Relaxed surfaces of Sm2Ru3Ge5 (P4/mnc)

Miller indices refer to the conventional cell with roughly a = 11.0 Å, c = 5.8 Å. A slab's termination, or an adsorbate's site, needn't be the most stable one. Unless it was free, the lattice is the bulk crystal's, which may come from another functional.

A (101) slab (40 Ge, 24 Ru and 16 Sm atoms), relaxed in r2SCAN:
80
Lattice="11.0103 0 0 0 12.4543 0 0 0 25.0316" pbc="T T F"
Ge 3.832 5.133 7.864
Ge 1.674 11.36 7.864
Sm 2.559 2.019 7.994
Sm 2.946 8.246 7.994
Ge 5.269 0.875 8.288
Ge 0.236 7.102 8.288
Ge 10.993 3.451 8.624
Ge 5.522 9.678 8.624
Ru 5.41 3.291 8.702
Ru 0.095 9.518 8.702
Sm 10.2 0.574 8.751
Sm 6.315 6.801 8.751
Ru 1.573 5.316 9.315
Ru 3.932 11.543 9.315
Ru 9.655 5.553 9.378
Ru 6.86 11.78 9.378
Ge 7.406 1.725 9.518
Ge 9.109 7.953 9.518
Ge 7.512 4.329 9.603
Ge 9.004 10.556 9.603
Ge 3.485 3.828 10.138
Ge 2.02 10.056 10.138
Ge 1.859 0.217 10.283
Ge 3.646 6.444 10.283
Ru 9.434 2.891 10.605
Ru 7.082 9.118 10.605
Ru 1.363 2.664 10.712
Ru 4.142 8.891 10.712
Ge 0.032 4.711 11.211
Ru 5.528 4.772 11.196
Ge 5.473 10.938 11.211
Ru 10.987 10.999 11.196
Sm 4.711 1.503 11.286
Sm 0.794 7.73 11.286
Ge 10.682 0.982 11.644
Ge 5.833 7.209 11.644
Ge 7.404 3.049 12.057
Sm 8.417 6.07 12.106
Ge 9.111 9.276 12.057
Sm 8.099 12.297 12.106
Sm 2.594 4.812 12.926
Sm 2.911 11.039 12.926
Ge 1.899 1.606 12.975
Ge 3.606 7.833 12.975
Ge 5.177 3.673 13.388
Ge 0.328 9.9 13.388
Sm 10.216 3.152 13.746
Sm 6.299 9.379 13.746
Ru 5.482 6.11 13.835
Ge 10.979 6.172 13.82
Ru 0.023 12.337 13.835
Ge 5.537 12.399 13.82
Ru 6.868 1.991 14.32
Ru 9.647 8.219 14.32
Ru 3.929 1.764 14.427
Ru 1.576 7.991 14.427
Ge 7.364 4.438 14.748
Ge 9.151 10.665 14.748
Ge 8.99 0.827 14.894
Ge 7.525 7.054 14.894
Ge 2.007 0.326 15.428
Ge 3.498 6.553 15.428
Ge 1.901 2.93 15.514
Ge 3.604 9.157 15.514
Ru 1.355 5.329 15.654
Ru 9.437 5.566 15.717
Ru 4.15 11.556 15.654
Ru 7.078 11.793 15.717
Ru 10.915 1.364 16.33
Sm 4.695 4.081 16.281
Ru 5.6 7.591 16.33
Sm 0.81 10.308 16.281
Ge 5.488 1.204 16.408
Ge 0.017 7.431 16.408
Ge 10.775 3.78 16.744
Ge 5.741 10.007 16.744
Sm 8.064 2.636 17.038
Sm 8.451 8.863 17.038
Ge 7.179 5.749 17.167
Ge 9.337 11.976 17.167

A (110) slab (40 Ge, 24 Ru and 16 Sm atoms), relaxed in r2SCAN with the first 32 atoms held:
80
Lattice="5.8208 0 0 0 15.571 0 0 0 30.2392" pbc="T T F"
Ru 1.455 3.893 12.908
Ru 4.366 3.893 12.908
Ge 1.455 8.953 12.908
Ge 4.366 8.953 12.908
Ru 1.455 11.678 12.908
Ru 4.366 11.678 12.908
Ge 1.455 14.404 12.908
Ge 4.366 14.404 12.908
Ge 2.91 2.257 14.083
Ge 0 5.529 14.083
Sm 0 1.286 14.426
Sm 2.91 6.5 14.426
Ge 0 10.504 14.544
Ge 2.91 12.853 14.544
Ru 0 7.941 14.724
Ru 2.91 15.416 14.724
Sm 2.91 10.161 15.515
Sm 0 13.195 15.515
Ge 1.455 3.893 15.634
Ge 4.366 3.893 15.634
Ru 2.91 2.077 16.646
Ru 0 5.708 16.646
Ge 1.485 0 16.801
Ge 4.336 0 16.801
Ge 1.426 7.785 16.801
Ge 4.395 7.785 16.801
Ru 0 9.863 16.956
Ru 2.91 13.494 16.956
Ge 1.455 11.678 17.968
Ge 4.366 11.678 17.968
Sm 0 2.375 18.087
Sm 2.91 5.41 18.087
Sm 2.91 2.64 8.026
Sm 0 5.146 8.026
Ge 1.455 11.678 8.136
Ge 4.366 11.678 8.136
Ge 1.337 0.011 8.888
Ge 4.484 0.011 8.888
Ge 1.573 7.775 8.888
Ge 4.247 7.775 8.888
Ru 2.91 9.969 8.893
Ru 0 13.388 8.893
Ru 0 2.111 9.198
Ru 2.91 5.675 9.198
Ge 1.455 3.893 10.293
Ge 4.366 3.893 10.293
Sm 0 9.998 10.36
Sm 2.91 13.358 10.36
Ru 2.91 7.986 11.078
Ru 0 15.371 11.078
Ge 2.91 10.558 11.248
Ge 0 12.798 11.248
Sm 2.91 1.253 11.358
Sm 0 6.533 11.358
Ge 0 2.205 11.732
Ge 2.91 5.581 11.732
Ru 2.91 0.171 18.878
Ru 0 7.614 18.878
Ge 2.91 2.702 19.052
Ge 0 5.083 19.052
Sm 2.91 9.03 19.294
Sm 0 14.326 19.294
Ge 0 10.029 19.47
Ge 2.91 13.328 19.47
Ru 1.455 3.893 20.642
Ru 4.366 3.893 20.642
Ru 1.455 11.678 20.61
Ru 4.366 11.678 20.61
Ge 1.599 1.17 20.814
Ge 4.222 1.17 20.814
Ge 1.311 6.615 20.814
Ge 4.509 6.615 20.814
Ge 2.91 10.251 22.017
Ge 0 13.105 22.017
Sm 0 9.174 22.127
Sm 2.91 14.182 22.127
Ru 0 0.027 22.168
Ge 0 2.653 22.243
Ge 2.91 5.132 22.243
Ru 2.91 7.758 22.168

A (311) slab (80 Ge, 48 Ru and 32 Sm atoms), relaxed in r2SCAN with the first 63 atoms held:
160
Lattice="12.4543 0 0 4.2927 18.962 0 0 0 28.4581" pbc="T T F"
Ru 0.945 1.654 11.933
Sm 14.708 18.555 12.107
Ge 8.037 8.082 12.212
Ge 5.365 8.307 12.299
Sm 6.581 13.106 12.347
Sm 10.952 3.75 12.436
Ge 12.904 11.136 12.362
Ru 10.485 7.466 12.47
Ru 3.542 2.899 12.552
Sm 3.075 6.615 12.586
Ge 8.662 2.058 12.724
Sm 11.738 16.221 12.675
Ge 5.415 18.191 12.66
Ge 5.99 2.283 12.81
Sm 3.611 10.772 12.916
Ru 13.082 8.711 13.089
Sm 9.839 10.582 13.182
Ru 13.991 13.274 13.189
Ge 14.72 15.69 13.243
Ge 8.77 5.749 13.316
Ru 6.333 6.23 13.258
Ge 12.547 6.251 13.273
Ru 8.48 15.711 13.258
Ge 6.677 10.177 13.706
Ge 6.042 15.813 13.731
Ru 7.172 0.291 13.845
Ge 11.544 13.23 13.856
Ge 2.435 1.169 13.97
Ge 8.871 13.386 14.041
Ge 12.217 1.324 14.154
Ru 4.134 14.264 14.165
Ge 4.629 4.378 14.304
Ge 9.556 17.704 14.279
Ge 11.214 8.304 14.737
Ge 2.536 8.805 14.694
Ru 9.769 1.281 14.821
Sm 1.467 3.973 14.828
Ru 4.973 8.325 14.752
Ru 7.119 17.806 14.752
Ge 13.333 17.827 14.767
Ru 10.678 5.844 14.921
Sm 7.695 3.782 15.095
Ge 5.316 12.272 15.2
Ge 15.098 12.497 15.287
Sm 16.315 17.296 15.335
Sm 8.231 7.94 15.424
Ge 10.183 15.325 15.35
Ru 13.276 7.089 15.54
Ru 7.764 11.656 15.458
Ge 10.857 3.419 15.648
Sm 12.809 10.805 15.574
Sm 4.725 1.448 15.663
Ge 5.941 6.248 15.712
Ge 3.269 6.472 15.798
Sm 13.345 14.962 15.904
Ru 10.361 12.901 16.077
Ru 1.466 0.939 16.246
Ge 7.707 0.917 16.231
Ru 3.613 10.42 16.246
Sm 7.118 14.772 16.17
Ru 11.271 17.463 16.177
Ge 6.05 9.939 16.304
Ge 9.826 10.441 16.261
Ge 11.902 1.67 7.926
Ge 9.651 12.055 8.438
Ge 8.019 14.099 8.353
Ge 8.086 0.333 8.702
Ge 8.503 18.656 8.658
Ge 6.279 9.514 8.804
Sm 10.988 14.826 8.888
Ru 14.778 18.879 8.913
Ru 7.122 11.936 8.994
Ru 7.984 16.361 9.144
Sm 5.176 14.515 9.214
Ge 8.038 4.027 9.305
Ge 10.601 3.992 9.309
Ge 3.355 6.953 9.509
Sm 9.11 9.161 9.523
Ru 12.965 3.283 9.566
Ge 15.643 16.69 9.59
Ru 10.552 17.746 9.632
Sm 5.51 18.548 9.578
Sm 5.694 2.319 9.673
Sm 14.321 11.966 9.841
Ge 13.021 17.008 9.807
Sm 6.373 6.687 9.899
Ge 4.911 11.48 9.987
Ge 2.742 2.221 10.157
Ru 3.222 4.73 10.229
Sm 12.527 6.347 10.199
Ru 8.995 1.967 10.308
Ru 4.235 9.069 10.274
Ge 11.442 1.579 10.415
Ru 11.207 11.531 10.37
Ge 9.339 6.059 10.569
Ge 8.707 11.823 10.807
Ge 14.345 9.035 10.928
Ru 14.211 15.103 10.857
Ge 11.677 9.188 10.956
Ge 9.4 15.846 11.007
Ru 6.82 10.098 11.235
Ge 12.335 13.587 11.181
Ge 6.791 16.202 11.217
Ge 7.321 0.203 11.325
Ge 5.244 4.653 11.631
Ge 3.606 13.607 11.711
Ge 1.441 4.125 11.773
Ru 7.671 4.099 11.791
Ru 4.363 16.018 11.823
Sm 8.475 18.789 11.84
Ru 10.013 13.6 11.902
Ge 4.069 14.346 16.676
Ge 11.475 1.017 16.799
Ru 4.477 4.493 16.811
Ge 8.859 17.323 16.826
Ge 12.207 5.399 16.941
Ge 6.214 17.661 17.04
Ge 9.513 5.456 17.135
Ru 13.898 18.403 17.123
Ge 2.594 2.816 17.318
Ge 2.039 8.39 17.326
Ru 12.587 3.074 17.604
Ge 6.337 2.982 17.674
Ru 14.816 12.715 17.69
Ge 12.327 12.829 17.694
Ru 7.125 5.462 17.751
Ru 8.011 9.925 17.849
Ge 8.421 12.48 17.762
Sm 11.314 8.198 17.907
Sm 5.024 7.87 18.084
Sm 5.473 12.167 18.345
Ge 15.112 16.614 18.278
Sm 9.348 2.583 18.36
Ru 5.079 15.813 18.362
Ge 12.479 16.81 18.413
Ru 10.508 11.279 18.499
Sm 10.159 14.91 18.463
Ge 8.128 7.59 18.633
Ge 2.917 10.498 18.632
Sm 2.114 5.457 18.7
Sm 6.274 0.092 18.843
Ru 7.666 17.116 18.876
Ru 4.333 2.576 19.049
Ru 11.161 5.169 19.138
Ru 13.356 14.619 19.06
Sm 4.681 18.934 19.151
Ge 5.089 5.035 19.257
Ge 3.289 14.309 19.313
Ge 7.118 14.805 19.31
Ru 13.868 8.721 19.593
Ge 3.442 0.398 19.723
Ge 12.426 10.533 19.757
Ge 1.977 2.562 19.943
Ru 6.987 3.566 19.88
Ge 8.787 5.169 19.944
Ge 9.396 9.619 19.912
Ge 11.944 3.024 19.976
Ge 11.886 12.999 20.228
Ge 12.294 6.972 20.37
Ru 9.864 7.304 20.43

A (110) slab (80 Ge, 48 Ru and 32 Sm atoms), relaxed in r2SCAN with the first 72 atoms held:
160
Lattice="11.6417 0 0 0 15.571 0 0 0 31.031" pbc="T T F"
Ru 1.455 3.893 12.908
Ru 4.366 3.893 12.908
Ru 7.276 3.893 12.908
Ru 10.186 3.893 12.908
Ge 1.455 8.953 12.908
Ge 4.366 8.953 12.908
Ge 7.276 8.953 12.908
Ge 10.186 8.953 12.908
Ru 1.455 11.678 12.908
Ru 4.366 11.678 12.908
Ru 7.276 11.678 12.908
Ru 10.186 11.678 12.908
Ge 1.455 14.404 12.908
Ge 4.366 14.404 12.908
Ge 7.276 14.404 12.908
Ge 10.186 14.404 12.908
Ge 2.91 2.257 14.083
Ge 8.731 2.257 14.083
Ge 0 5.529 14.083
Ge 5.821 5.529 14.083
Sm 0 1.286 14.426
Sm 5.821 1.286 14.426
Sm 2.91 6.5 14.426
Sm 8.731 6.5 14.426
Ge 0 10.504 14.544
Ge 5.821 10.504 14.544
Ge 2.91 12.853 14.544
Ge 8.731 12.853 14.544
Ru 0 7.941 14.724
Ru 5.821 7.941 14.724
Ru 2.91 15.416 14.724
Ru 8.731 15.416 14.724
Sm 2.91 10.161 15.515
Sm 8.731 10.161 15.515
Sm 0 13.195 15.515
Sm 5.821 13.195 15.515
Ge 1.455 3.893 15.634
Ge 4.366 3.893 15.634
Ge 7.276 3.893 15.634
Ge 10.186 3.893 15.634
Ru 2.91 2.077 16.646
Ru 8.731 2.077 16.646
Ru 0 5.708 16.646
Ru 5.821 5.708 16.646
Ge 1.485 0 16.801
Ge 4.336 0 16.801
Ge 7.305 0 16.801
Ge 10.157 0 16.801
Ge 1.426 7.785 16.801
Ge 4.395 7.785 16.801
Ge 7.247 7.785 16.801
Ge 10.216 7.785 16.801
Ru 0 9.863 16.956
Ru 5.821 9.863 16.956
Ru 2.91 13.494 16.956
Ru 8.731 13.494 16.956
Ge 1.455 11.678 17.968
Ge 4.366 11.678 17.968
Ge 7.276 11.678 17.968
Ge 10.186 11.678 17.968
Sm 0 2.375 18.087
Sm 5.821 2.375 18.087
Sm 2.91 5.41 18.087
Sm 8.731 5.41 18.087
Ru 2.91 0.155 18.878
Ru 8.731 0.155 18.878
Ru 0 7.63 18.878
Ru 5.821 7.63 18.878
Ge 2.91 2.718 19.058
Ge 8.731 2.718 19.058
Ge 0 5.067 19.058
Ge 5.821 5.067 19.058
Sm 2.887 2.596 8.03
Sm 0.023 5.189 8.03
Ge 4.384 11.666 8.13
Ge 7.276 11.678 8.147
Ge 10.168 11.691 8.13
Ge 1.455 11.678 8.171
Ge 7.128 0.021 8.928
Ge 10.357 0.035 8.897
Ge 1.522 7.835 8.902
Ge 4.195 7.75 8.897
Ge 7.424 7.765 8.928
Ge 10.116 7.817 8.893
Ru 2.921 9.975 8.887
Ru 8.73 9.963 8.874
Ru 5.822 13.393 8.874
Ru 11.631 13.381 8.887
Ge 1.388 15.521 8.902
Ge 4.436 15.539 8.893
Ge 7.276 3.893 9.035
Ru 0.142 2.071 9.26
Ru 5.746 2.106 9.297
Ru 2.769 5.715 9.26
Ru 8.806 5.68 9.297
Ge 4.303 3.913 10.226
Ge 10.249 3.873 10.226
Ge 1.455 3.893 10.323
Sm 5.82 9.985 10.347
Sm 8.732 13.371 10.347
Sm 11.638 10.024 10.388
Sm 2.914 13.333 10.388
Ru 2.927 8 11.092
Ru 8.72 7.989 11.087
Ru 5.832 15.368 11.087
Ru 11.625 15.356 11.092
Ge 8.729 10.554 11.244
Ge 5.823 12.803 11.244
Sm 8.737 1.274 11.276
Sm 5.815 6.511 11.276
Ge 2.912 10.55 11.256
Ge 11.64 12.807 11.256
Sm 2.931 1.231 11.374
Sm 11.621 6.555 11.374
Ge 0.001 2.197 11.744
Ge 5.876 2.292 11.699
Ge 8.677 5.493 11.699
Ge 2.909 5.589 11.744
Sm 2.916 9.03 19.29
Sm 8.723 9.02 19.284
Sm 5.829 14.336 19.284
Sm 11.637 14.326 19.29
Ge 0 10.034 19.479
Ge 5.817 10.038 19.47
Ge 2.911 13.322 19.479
Ge 8.735 13.318 19.47
Ru 1.455 11.678 20.62
Ru 4.363 11.681 20.622
Ru 7.276 11.678 20.608
Ru 10.189 11.675 20.622
Ru 4.379 3.848 20.692
Ru 1.455 3.893 20.678
Ru 7.276 3.893 20.685
Ru 10.173 3.938 20.692
Ge 10.042 1.145 20.781
Ge 1.592 1.16 20.848
Ge 4.258 1.189 20.826
Ge 7.396 1.186 20.766
Ge 1.319 6.625 20.848
Ge 4.51 6.64 20.781
Ge 7.156 6.599 20.766
Ge 10.294 6.596 20.826
Ge 2.903 10.216 22.015
Ge 8.74 10.234 21.999
Ge 0.008 13.14 22.015
Ge 5.812 13.123 21.999
Sm 5.835 9.12 22.115
Sm 11.623 9.144 22.129
Sm 2.93 14.213 22.129
Sm 8.717 14.236 22.115
Ru 11.602 0.049 22.221
Ru 2.95 7.736 22.221
Ru 5.87 0.062 22.256
Ge 0.009 2.732 22.296
Ge 2.901 5.054 22.296
Ru 8.682 7.723 22.256
Ge 5.809 2.632 22.403
Ge 8.743 5.154 22.403
Sm 8.737 2.351 23.119
Sm 5.815 5.435 23.119

A (111) slab (60 Ge, 36 Ru and 24 Sm atoms), relaxed in r2SCAN:
120
Lattice="12.4543 0 0 2.7205 12.1535 0 0 0 29.6315" pbc="T T F"
Ru 3.237 5.317 8.18
Ge 10.656 5.827 8.407
Ge 13.425 5.809 8.395
Sm 2.171 8.655 8.704
Ge 4.165 3.161 8.828
Ge 8.049 9.701 8.764
Ge 3.795 11.383 8.795
Sm 1.117 2.543 8.868
Ge 4.639 7.139 8.918
Ge 11.714 9.398 8.948
Ge 7.245 7.215 8.995
Ru 5.633 9.455 9.02
Ru 9.62 7.877 9.147
Ru 10.52 3.547 9.182
Ge 8 3.445 9.29
Ru 5.897 4.91 9.286
Sm 13.068 12.031 9.317
Sm 4.231 0.161 9.501
Ge 7.237 0.948 9.77
Ru 12.277 7.167 10.118
Ru 9.865 10.552 10.27
Ge 12.137 4.736 10.622
Ge 11.486 2.068 10.878
Sm 2.885 5.306 10.915
Sm 9.037 5.563 11.039
Ge 2.509 10.488 11.114
Ge 5.099 10.62 11.091
Ru 0.952 0.552 11.24
Ru 4.252 8.284 11.234
Ru 9.091 2.244 11.294
Ge 2.837 2.253 11.312
Ge 5.941 6.286 11.279
Ge 10.459 8.382 11.365
Ru 12.54 9.828 11.389
Ge 1.775 7.9 11.535
Sm 5.806 3.055 11.564
Sm 7.437 9.064 11.737
Ge 11.37 11.994 11.766
Ge 8.722 12.062 11.965
Ru 0.762 3.275 12.367
Ru 3.557 0.146 12.543
Ge 10.778 3.517 13.037
Ge 8.106 3.586 13.165
Sm 12.026 6.562 13.254
Sm 10.94 0.392 13.388
Ge 5.259 7.682 13.447
Ru 6.964 5.788 13.527
Ge 1.478 1.17 13.61
Ru 7.703 1.177 13.635
Ru 3.33 2.846 13.724
Ge 9.038 7.238 13.674
Ru 2.828 7.269 13.672
Ge 13.488 9.317 13.683
Ge 1.876 4.966 13.808
Ge 4.536 5.108 13.806
Sm 10.381 9.997 13.921
Sm 4.172 10.262 14.046
Ge 5.262 1.308 14.1
Ge 7.254 10.899 14.426
Ru 9.567 5.015 14.72
Ru 7.18 8.398 14.911
Ge 9.493 2.514 15.205
Ge 11.485 12.105 15.532
Sm 12.576 3.151 15.585
Sm 6.366 3.416 15.71
Ge 12.211 8.305 15.826
Ge 2.417 8.446 15.823
Ge 3.259 4.095 15.949
Ru 13.417 10.567 15.907
Ge 0.094 0.089 16.022
Ru 6.323 0.082 15.996
Ru 1.465 6.144 15.959
Ge 7.709 6.174 15.957
Ru 9.783 7.624 16.105
Sm 3.087 0.867 16.243
Ge 11.488 5.73 16.185
Sm 4.721 6.85 16.378
Ge 8.641 9.827 16.467
Ge 5.969 9.895 16.594
Ru 10.469 1.113 17.088
Ru 3.531 10.138 17.264
Ge 8.025 1.351 17.667
Ge 5.377 1.419 17.865
Sm 9.31 4.349 17.894
Ge 2.518 5.513 18.097
Sm 10.941 10.357 18.067
Ru 4.207 3.585 18.243
Ge 6.288 5.03 18.266
Ru 7.656 11.169 18.337
Ge 13.91 11.159 18.319
Ru 0.62 0.707 18.391
Ru 12.495 5.128 18.398
Ge 10.806 7.127 18.353
Ge 11.648 2.793 18.541
Ge 1.784 2.925 18.518
Sm 7.71 7.849 18.593
Sm 13.862 8.107 18.717
Ge 5.261 11.344 18.754
Ge 4.61 8.677 19.01
Ru 6.883 2.861 19.362
Ru 4.471 6.246 19.513
Ge 6.789 0.312 19.862
Sm 9.795 1.098 20.13
Sm 3.679 1.382 20.314
Ru 10.85 8.502 20.346
Ge 8.747 9.968 20.342
Ru 6.227 9.866 20.45
Ru 7.127 5.536 20.485
Ru 11.114 3.958 20.611
Ge 9.502 6.198 20.636
Ge 5.033 4.015 20.684
Ge 12.108 6.274 20.714
Ge 0.498 2.03 20.837
Ge 12.582 10.251 20.803
Sm 3.175 10.87 20.763
Ge 8.698 3.711 20.867
Sm 2.122 4.757 20.927
Ge 3.322 7.604 21.236
Ge 6.091 7.586 21.224
Ru 13.51 8.096 21.452

A (201) slab (60 Ge, 36 Ru and 24 Sm atoms), relaxed in r2SCAN:
120
Lattice="11.0103 0 0 0 16.0236 0 0 0 28.2596" pbc="T T F"
Ge 3.766 10.9 7.94
Sm 6.189 12.79 8.214
Ge 2.083 0.365 8.385
Ge 3.147 13.301 8.649
Ge 0.02 3.691 8.734
Ge 8.904 14.053 8.678
Ge 5.595 1.352 8.879
Sm 2.568 8.225 8.945
Ge 10.981 9.654 9.133
Ru 0.09 1.29 9.202
Ru 5.47 9.518 9.244
Ru 1.65 11.53 9.333
Ru 9.71 11.915 9.291
Ru 4.085 15.465 9.291
Ru 6.974 15.453 9.345
Ge 1.848 5.2 9.585
Ge 5.277 7.102 9.581
Sm 8.144 3.104 9.659
Ge 7.596 10.742 9.746
Sm 10.237 6.86 10.015
Sm 0.773 14.395 10.218
Ge 9.123 0.118 10.351
Ge 7.423 8.231 10.546
Ge 3.572 10.587 10.492
Sm 2.916 2.227 10.568
Ge 5.607 13.899 10.745
Ge 5.538 3.691 11.008
Ru 6.88 5.859 10.995
Ru 3.955 5.666 11.093
Ru 10.949 3.533 11.19
Ru 9.448 9.685 11.202
Ru 5.724 11.47 11.291
Ge 0.078 11.605 11.259
Ru 1.393 9.448 11.375
Ge 0.35 1.126 11.575
Ge 1.876 7.024 11.635
Sm 8.366 13.162 11.615
Ge 3.577 15.261 11.689
Ge 9.017 4.971 11.818
Sm 6.321 0.761 11.932
Ge 1.982 4.493 12.262
Sm 4.668 8.608 12.277
Ge 9.112 2.29 12.549
Ge 7.437 10.188 12.589
Ge 10.696 8.178 12.736
Sm 2.629 12.224 12.763
Ru 9.641 15.861 12.905
Ru 7.079 3.757 13.046
Ge 5.503 5.693 13.068
Ru 11.005 5.74 13.077
Ru 1.572 15.686 13.144
Ru 4.112 3.593 13.198
Ge -0.001 13.745 13.167
Ru 5.485 13.706 13.196
Ge 3.656 1.117 13.49
Sm 8.114 7.294 13.613
Ge 5.212 11.298 13.686
Ge 1.88 9.275 13.84
Ge 7.49 14.997 13.855
Sm 10.181 10.91 14.09
Sm 0.829 2.67 14.169
Ge 9.13 4.304 14.42
Ge 3.52 14.606 14.404
Ge 5.799 2.282 14.574
Sm 2.897 6.285 14.647
Ge 7.354 12.462 14.77
Ru 6.898 9.986 15.062
Ru 9.438 13.917 15.116
Ge 0.001 15.858 15.092
Ru 5.525 15.897 15.063
Ru 0.005 7.84 15.183
Ge 5.508 7.887 15.192
Ru 3.932 9.823 15.214
Ru 1.369 13.742 15.355
Sm 8.382 1.356 15.497
Ge 0.314 5.402 15.523
Ge 3.574 3.392 15.671
Ge 1.899 11.289 15.711
Sm 6.342 4.972 15.983
Ge 9.028 9.086 15.998
Sm 4.689 12.818 16.328
Ge 1.993 8.609 16.442
Sm 2.644 0.418 16.645
Ge 9.135 6.556 16.624
Ge 7.433 14.342 16.57
Ge 10.66 12.454 16.684
Ru 9.617 4.132 16.884
Ge 10.932 1.975 17.001
Ru 5.286 2.11 16.969
Ru 1.562 3.894 17.058
Ru 0.062 10.046 17.069
Ru 7.055 7.914 17.166
Ru 4.13 7.72 17.264
Ge 5.473 9.888 17.252
Ge 5.403 15.704 17.514
Ge 3.587 5.348 17.713
Sm 8.094 11.352 17.692
Ge 7.438 2.992 17.767
Ge 1.887 13.461 17.909
Sm 10.237 15.208 18.042
Sm 0.773 6.719 18.245
Ge 3.414 2.838 18.514
Sm 2.866 10.475 18.601
Ge 5.733 6.478 18.679
Ge 9.162 8.379 18.674
Ru 9.36 2.05 18.927
Ru 4.036 14.15 18.914
Ru 1.3 1.665 18.968
Ru 5.54 4.062 19.016
Ru 6.926 14.138 18.969
Ge 0.029 3.926 19.127
Ru 10.92 12.29 19.058
Sm 8.443 5.355 19.315
Ge 5.416 12.227 19.381
Ge 10.99 9.889 19.526
Ge 7.863 0.279 19.61
Ge 2.106 15.551 19.582
Ge 8.927 13.215 19.875
Sm 4.821 0.79 20.046
Ge 7.244 2.68 20.32

A (210) slab (60 Ge, 36 Ru and 24 Sm atoms), relaxed in r2SCAN with the first 44 atoms held:
120
Lattice="5.8208 0 0 0 24.6199 0 0 0 29.7545" pbc="T T F"
Sm 0 21.667 11.987
Ge 2.91 22.696 11.97
Ru 0 14.232 12.177
Ge 0 9.018 12.654
Ge 0 1.181 13.004
Ge 1.455 4.8 12.973
Ge 4.366 4.8 12.973
Ru 0 11.506 13.294
Ru 2.91 17.676 13.325
Sm 2.91 1.994 13.636
Ge 1.455 15.634 13.711
Ge 4.366 15.634 13.711
Ru 1.455 7.386 13.835
Ru 4.366 7.386 13.835
Ge 1.485 19.696 13.835
Ge 4.336 19.696 13.835
Sm 2.91 12.778 14.033
Ge 1.455 23.758 13.958
Ge 4.366 23.758 13.958
Ru 2.91 21.716 14.344
Ru 0 3.266 14.375
Ge 1.455 9.972 14.696
Ge 4.366 9.972 14.696
Ge 0 13.591 14.665
Ge 0 5.754 15.015
Ru 0 0.54 15.492
Ge 2.91 16.695 15.7
Sm 0 17.725 15.682
Sm 2.91 5.122 15.828
Ge 2.91 7.983 15.758
Sm 0 21.543 15.805
Ru 2.91 19.186 15.854
Ge 1.426 2.462 16.297
Ge 4.395 2.462 16.297
Ru 1.455 14.772 16.297
Ru 4.366 14.772 16.297
Ru 2.91 10.358 16.739
Sm 0 8.001 16.788
Ge 2.91 21.561 16.835
Sm 2.91 24.422 16.765
Sm 0 11.819 16.911
Ge 2.91 12.849 16.893
Ru 0 4.384 17.101
Ge 0 23.79 17.578
Ge 0 10.878 8.047
Ge 0 18.735 7.955
Ge 1.642 14.749 8.175
Ge 4.179 14.749 8.175
Ru 2.91 2.811 8.602
Sm 2.91 11.904 8.624
Ru 0 21.215 8.618
Ge 1.271 0.963 8.851
Ge 4.55 0.963 8.851
Ge 1.575 4.933 8.861
Ge 4.246 4.933 8.861
Ru 1.532 17.144 9.042
Ru 4.289 17.144 9.042
Sm 2.91 22.729 9.113
Ge 1.644 9.097 9.154
Ge 4.176 9.097 9.154
Ru 0 13.1 9.371
Ru 2.91 6.959 9.47
Ge 1.632 19.865 9.656
Ge 4.189 19.865 9.656
Ge 0 23.432 9.653
Ge 0 15.535 10.066
Ru 0 10.368 10.604
Sm 0 3.028 10.717
Sm 0 6.816 10.717
Ge 2.91 1.881 10.818
Ge 2.91 17.869 10.897
Ru 2.91 4.406 10.989
Sm 2.91 14.97 11.068
Ge 1.426 12.308 11.335
Ge 4.395 12.308 11.335
Ru 1.432 24.58 11.392
Ru 4.389 24.58 11.392
Sm 0 17.823 11.825
Ru 2.91 20.218 11.826
Ge 2.91 6.799 11.892
Sm 2.91 9.682 11.943
Ge 0 15.983 17.932
Ge 1.528 19.563 17.971
Ge 4.293 19.563 17.971
Ru 0 1.631 18.189
Ru 2.91 7.787 18.22
Sm 2.91 16.759 18.592
Ge 1.428 5.854 18.658
Ge 4.393 5.854 18.658
Ge 1.48 9.832 18.805
Ge 4.341 9.832 18.805
Ge 1.375 13.847 18.836
Ge 4.445 13.847 18.836
Ru 1.466 22.189 18.773
Ru 4.354 22.189 18.773
Sm 2.91 2.88 19.033
Ru 2.91 11.89 19.259
Ru 0 18.076 19.274
Ge 0 3.7 19.465
Ge 1.348 0.084 19.702
Ge 4.473 0.084 19.702
Ge 0 20.592 19.975
Ru 0 15.338 20.354
Sm 0 7.824 20.657
Ru 2.91 9.36 20.725
Sm 2.91 19.77 20.745
Sm 0 11.9 20.765
Ge 2.91 22.782 20.762
Ru 1.409 4.899 21.01
Ru 4.412 4.899 21.01
Ge 2.91 6.91 20.996
Ge 1.342 17.186 21.348
Ge 4.479 17.186 21.348
Sm 2.91 14.415 21.414
Ru 2.91 0.669 21.486
Sm 0 1.963 21.713
Sm 0 22.868 21.66
Ge 2.91 11.465 21.839
Ge 2.91 3.112 21.945
Ru 0 19.2 21.869

A (100) slab (20 Ge, 12 Ru and 8 Sm atoms), relaxed in r2SCAN:
40
Lattice="5.8208 0 0 0 11.0103 0 0 0 29.257" pbc="T T F"
Ru 0 4.052 8.197
Ge 1.625 2.448 8.452
Ge 4.196 2.448 8.452
Sm 2.91 5.188 9.356
Ge 0 5.422 10.149
Ru 2.91 1.496 10.237
Sm 0 2.529 11.136
Ge 2.91 3.445 11.637
Ge 1.546 10.908 11.646
Ge 4.275 10.908 11.646
Ru 1.438 5.354 12.115
Ru 4.383 5.354 12.115
Ge 2.91 7.278 12.139
Sm 0 8.242 12.638
Ru 2.91 1.477 13.168
Ru 2.91 9.498 13.219
Ge 1.374 3.377 13.885
Ge 4.447 3.377 13.885
Ge 0 5.692 14.067
Sm 0 0.575 14.306
Sm 2.91 6.08 14.951
Ge 2.91 0.187 15.19
Ge 1.537 8.882 15.372
Ge 4.284 8.882 15.372
Ru 0 3.993 16.038
Ru 0 6.983 16.089
Sm 2.91 2.737 16.619
Ge 0 1.773 17.118
Ru 1.473 10.859 17.142
Ru 4.348 10.859 17.142
Ge 1.365 5.403 17.611
Ge 4.456 5.403 17.611
Ge 0 8.95 17.62
Sm 2.91 8.034 18.121
Ru 0 7.001 19.02
Ge 2.91 10.928 19.108
Sm 0 10.693 19.901
Ge 1.285 7.954 20.805
Ge 4.536 7.954 20.805
Ru 2.91 9.558 21.06
